Relaxed structures from a DFT study of the reaction O-SiPh(OMe)2* + H2O + H2O → O-SiPh(OH)(OMe)* + MeOH + H2O (co-reactant's ligand exchange; following O-H* + SiPh(OMe)3 → O-SiPh(OMe)2* + MeOH; the grafted Si is bonded to one O of the surface) on α-cristobalite SiO2(101) with 4.9 single silanols per nm²

They can include metastable forms and reference structures, such as a clean host or a free molecule. Learned potentials proposed many of the starting structures, and made any amorphous part.

A slab (C7H24O66Si33), relaxed in r2SCAN+rVV10 with the first 40 atoms held:
130
Lattice="12.8567 0 0 -2.0524 12.6918 0 0 0 27.5" pbc="T T F"
H 7.08 2.814 6
H 3.353 5.987 6
H -0.375 9.16 6
H 8.755 12.333 6
H 1.73 0.184 6.474
H 10.859 3.357 6.474
H 7.132 6.53 6.474
H 3.405 9.703 6.474
O 5.86 1.102 7.332
O 2.133 4.275 7.332
O 11.262 7.448 7.332
O 7.535 10.621 7.332
Si 6.589 2.542 7.355
Si 2.862 5.715 7.355
Si -0.866 8.888 7.355
Si 8.264 12.061 7.355
Si 2.254 0.294 7.843
O 9.266 0.518 7.774
Si 11.383 3.467 7.843
O 5.539 3.691 7.774
Si 7.656 6.64 7.843
O 1.812 6.864 7.774
Si 3.929 9.813 7.843
O 10.942 10.037 7.774
O 0 2.816 7.898
O 9.129 5.989 7.898
O 5.402 9.162 7.898
O 1.675 12.335 7.898
Si 5.232 0.017 8.345
O 2.383 1.84 8.29
Si 1.505 3.19 8.345
O 11.512 5.013 8.29
Si 10.634 6.363 8.345
O 7.785 8.186 8.29
Si 6.907 9.536 8.345
O 4.058 11.358 8.29
O 7.806 2.577 8.414
O 4.078 5.75 8.414
O 0.351 8.923 8.414
O 9.48 12.096 8.414
Si 9.111 1.723 8.847
Si 1.646 8.064 8.849
Si 10.772 11.238 8.845
O 10.409 2.681 8.861
Si 5.378 4.892 8.858
O 6.679 5.848 8.863
O 2.953 9.015 8.868
O -0.772 12.182 8.868
O 5.273 0.622 9.846
O 1.551 3.827 9.825
O 10.688 7.018 9.815
O 6.909 10.143 9.844
O 8.965 1.149 10.344
O 1.411 7.481 10.338
O 10.488 10.663 10.325
O 5.196 4.332 10.365
O 0.201 2.068 11.22
O 9.229 5.321 11.171
Si 10.023 6.727 11.247
O 1.827 11.599 11.242
Si 4.657 0.333 11.311
Si 0.929 3.514 11.276
Si 6.307 9.914 11.324
O 5.517 8.495 11.35
O -0.134 4.674 11.644
O 9 7.916 11.61
O 3.621 1.516 11.684
O 5.323 11.127 11.708
O -0.32 10.128 11.847
Si 11.068 10.797 11.823
Si 9.477 1.381 11.863
Si 5.693 4.501 11.9
Si 1.919 7.62 11.864
O 3.399 7.003 12.013
O 10.942 0.749 12.108
O 7.182 3.912 12.099
O 9.602 2.95 12.229
Si 8.727 4.299 12.33
O 5.776 6.059 12.334
O 2.037 9.172 12.316
Si 1.176 10.54 12.272
O -1.619 12.339 12.274
Si 12.501 1.056 12.366
O 2.098 3.544 12.389
O 11.183 6.702 12.374
Si 4.907 7.418 12.396
O 7.504 9.911 12.411
O 5.799 0.329 12.453
O 8.412 0.655 12.813
Si 3.404 2.674 12.8
O 4.685 3.663 12.847
Si -0.373 5.824 12.758
O 0.908 6.812 12.834
Si 8.803 9.026 12.772
O 10.092 10.006 12.841
Si 5.146 12.285 12.844
O 1.17 11.209 13.738
O -0.116 1.743 13.825
O 8.942 5.022 13.781
O 4.874 8.057 13.901
H 0.797 1.727 14.15
H 9.84 4.965 14.137
O 3.024 2.04 14.243
O -0.74 5.135 14.188
H 8.703 7.348 14.236
O 8.523 8.296 14.197
H -0.387 4.253 14.35
H 5.716 8.334 14.279
O 5.156 11.724 14.344
H 3.512 1.294 14.633
H 4.448 11.134 14.665
H 3.306 9.312 14.879
H -1.172 10.561 14.955
Si 1.727 10.967 15.238
O 3.177 10.192 15.259
O 2.038 12.497 15.732
C -0.853 10.005 15.829
H 10.036 9.238 16.196
C 0.492 10.029 16.225
C 11.066 9.261 16.532
H 3.769 12.547 16.877
C 4.764 0.115 16.954
H 4.668 1.186 17.123
C 0.868 9.286 17.352
C 11.459 8.535 17.652
H 1.907 9.269 17.666
H 2.258 12.274 17.794
C -0.07 8.55 18.063
H 10.729 7.951 18.2
H 0.236 7.978 18.931

A slab (C7H24O66Si33), relaxed in r2SCAN+rVV10 with the first 40 atoms held:
130
Lattice="12.8567 0 0 -2.0524 12.6918 0 0 0 27.5" pbc="T T F"
H 7.08 2.814 6
H 3.353 5.987 6
H -0.375 9.16 6
H 8.755 12.333 6
H 1.73 0.184 6.474
H 10.859 3.357 6.474
H 7.132 6.53 6.474
H 3.405 9.703 6.474
O 5.86 1.102 7.332
O 2.133 4.275 7.332
O 11.262 7.448 7.332
O 7.535 10.621 7.332
Si 6.589 2.542 7.355
Si 2.862 5.715 7.355
Si -0.866 8.888 7.355
Si 8.264 12.061 7.355
Si 2.254 0.294 7.843
O 9.266 0.518 7.774
Si 11.383 3.467 7.843
O 5.539 3.691 7.774
Si 7.656 6.64 7.843
O 1.812 6.864 7.774
Si 3.929 9.813 7.843
O 10.942 10.037 7.774
O 0 2.816 7.898
O 9.129 5.989 7.898
O 5.402 9.162 7.898
O 1.675 12.335 7.898
Si 5.232 0.017 8.345
O 2.383 1.84 8.29
Si 1.505 3.19 8.345
O 11.512 5.013 8.29
Si 10.634 6.363 8.345
O 7.785 8.186 8.29
Si 6.907 9.536 8.345
O 4.058 11.358 8.29
O 7.806 2.577 8.414
O 4.078 5.75 8.414
O 0.351 8.923 8.414
O 9.48 12.096 8.414
Si 10.773 11.238 8.846
Si 9.109 1.72 8.851
O 10.408 2.678 8.863
Si 5.378 4.891 8.853
O 6.679 5.848 8.863
Si 1.65 8.064 8.852
O 2.952 9.021 8.865
O -0.773 12.185 8.868
O 5.253 0.644 9.835
O 1.538 3.826 9.825
O 10.68 7.011 9.819
O 6.907 10.176 9.83
O 5.196 4.305 10.347
O 1.467 7.482 10.35
O 10.503 10.658 10.327
O 8.948 1.146 10.351
O 0.159 2.107 11.249
O 9.247 5.31 11.2
Si 4.621 0.385 11.296
Si 0.906 3.545 11.278
Si 10.022 6.729 11.258
O 5.518 8.489 11.271
Si 6.292 9.911 11.297
O 1.787 11.655 11.253
O -0.137 4.729 11.629
O 8.99 7.915 11.615
O 3.606 1.579 11.677
O 5.274 11.093 11.712
Si 11.066 10.811 11.833
Si 9.456 1.356 11.876
Si 5.703 4.501 11.874
Si 1.956 7.666 11.882
O -0.323 10.147 11.902
O 10.923 0.731 12.114
O 7.183 3.893 12.089
O 3.432 7.062 12.114
O 9.58 2.92 12.259
Si 8.723 4.283 12.346
O 5.818 6.065 12.253
O 2.054 9.228 12.289
Si 1.177 10.584 12.3
O -1.628 12.36 12.259
O 5.794 0.382 12.41
Si 12.478 1.066 12.378
O 2.074 3.59 12.391
O 11.183 6.738 12.386
Si 4.977 7.435 12.382
O 7.486 9.925 12.388
O 8.398 0.598 12.826
Si 3.387 2.734 12.8
O 4.677 3.713 12.841
Si -0.359 5.871 12.755
O 0.916 6.866 12.834
Si 8.784 9.042 12.759
O 10.073 10.019 12.839
Si 5.095 12.273 12.809
O -0.151 1.73 13.847
O 8.923 4.996 13.801
O 1.185 11.247 13.762
O 5.148 8.077 13.866
H 0.746 1.673 14.206
O 3.028 2.114 14.247
H 9.815 4.935 14.169
O -0.71 5.183 14.189
H 6.051 8.204 14.183
O 8.457 8.33 14.186
H 8.722 7.407 14.282
O 4.953 11.735 14.332
H -0.308 4.329 14.381
H 4.45 10.935 14.556
H 3.648 1.505 14.696
H -1.016 10.429 14.913
H 1.79 8.563 14.986
H 5.503 0.112 15.214
Si 1.73 11.411 15.282
O 4.562 0.152 15.452
H 3.412 8.293 15.644
O 2.873 10.266 15.554
C 2.509 8.89 15.742
C -0.936 10.788 15.934
H 9.89 10.271 16.39
C 0.268 11.339 16.393
H 2.072 8.754 16.733
C 10.812 10.697 16.766
C 0.33 11.797 17.715
C 10.893 11.16 18.075
H 1.248 12.236 18.091
C -0.777 11.71 18.548
H 10.03 11.095 18.725
H -0.717 12.073 19.567

A slab (C7H24O66Si33), relaxed in r2SCAN+rVV10 with the first 40 atoms held:
130
Lattice="12.8567 0 0 -2.0524 12.6918 0 0 0 27.5" pbc="T T F"
H 7.08 2.814 6
H 3.353 5.987 6
H -0.375 9.16 6
H 8.755 12.333 6
H 1.73 0.184 6.474
H 10.859 3.357 6.474
H 7.132 6.53 6.474
H 3.405 9.703 6.474
O 5.86 1.102 7.332
O 2.133 4.275 7.332
O 11.262 7.448 7.332
O 7.535 10.621 7.332
Si 6.589 2.542 7.355
Si 2.862 5.715 7.355
Si -0.866 8.888 7.355
Si 8.264 12.061 7.355
Si 2.254 0.294 7.843
O 9.266 0.518 7.774
Si 11.383 3.467 7.843
O 5.539 3.691 7.774
Si 7.656 6.64 7.843
O 1.812 6.864 7.774
Si 3.929 9.813 7.843
O 10.942 10.037 7.774
O 0 2.816 7.898
O 9.129 5.989 7.898
O 5.402 9.162 7.898
O 1.675 12.335 7.898
Si 5.232 0.017 8.345
O 2.383 1.84 8.29
Si 1.505 3.19 8.345
O 11.512 5.013 8.29
Si 10.634 6.363 8.345
O 7.785 8.186 8.29
Si 6.907 9.536 8.345
O 4.058 11.358 8.29
O 7.806 2.577 8.414
O 4.078 5.75 8.414
O 0.351 8.923 8.414
O 9.48 12.096 8.414
Si 9.112 1.724 8.843
Si 1.644 8.063 8.848
Si 10.774 11.238 8.843
O 10.409 2.681 8.862
Si 5.376 4.893 8.861
O 6.68 5.846 8.863
O 2.953 9.014 8.868
O -0.772 12.185 8.867
O 1.552 3.84 9.818
O 10.665 7.018 9.818
O 5.278 0.621 9.851
O 6.931 10.12 9.851
O 8.969 1.142 10.341
O 1.386 7.478 10.33
O 10.506 10.662 10.324
O 5.191 4.338 10.37
O 0.2 2.087 11.208
O 9.227 5.332 11.205
O 1.838 11.584 11.228
Si 4.649 0.321 11.309
Si 0.93 3.532 11.268
Si 10.021 6.74 11.265
Si 6.329 9.873 11.326
O 5.521 8.473 11.36
O -0.134 4.685 11.643
O 9.004 7.932 11.648
O 3.626 1.502 11.704
O 5.34 11.107 11.669
Si 1.924 7.61 11.846
Si 11.095 10.814 11.818
Si 9.501 1.383 11.85
Si 5.689 4.5 11.908
O 3.4 6.978 11.943
O -0.303 10.126 11.861
O 10.961 0.751 12.108
O 7.176 3.897 12.088
O 9.596 2.945 12.227
O -1.58 12.362 12.241
Si 8.715 4.295 12.345
O 2.062 9.162 12.294
Si 1.2 10.529 12.278
Si 12.524 1.067 12.354
O 2.106 3.552 12.373
O 5.772 6.05 12.361
O 11.196 6.716 12.372
Si 4.888 7.403 12.411
O 7.507 9.908 12.435
O 5.803 0.299 12.457
O 8.443 0.621 12.803
Si 3.396 2.674 12.806
Si -0.366 5.835 12.761
O 0.923 6.811 12.832
Si 8.837 9.055 12.804
O 10.098 10.068 12.841
Si 5.161 12.276 12.765
O 4.687 3.649 12.852
O 1.218 11.226 13.726
O -0.094 1.741 13.818
O 8.887 4.975 13.813
O 4.934 7.999 13.914
H 0.824 1.746 14.133
O 2.987 2.055 14.244
H 9.791 5.04 14.152
O -0.733 5.146 14.189
H 8.347 7.512 14.343
O 8.717 8.398 14.275
H 4.204 8.522 14.267
O 5.093 11.649 14.283
H -0.38 4.265 14.355
H 3.441 1.291 14.653
H 5.954 11.43 14.654
H 3.895 10.703 15.007
H -1.19 10.853 15.057
O 3.127 10.198 15.349
Si 1.727 11.025 15.256
O 1.934 12.606 15.693
C -0.891 10.233 15.896
C 0.463 10.126 16.241
H 9.957 9.599 16.294
C 10.993 9.533 16.598
C 4.42 0.281 17.004
H 4.441 1.368 17.057
H 3.371 12.586 17.199
C 0.815 9.303 17.318
H 1.86 9.189 17.587
C 11.362 8.725 17.667
H 1.678 12.591 17.761
C -0.157 8.613 18.029
H 10.605 8.174 18.213
H 0.129 7.975 18.858
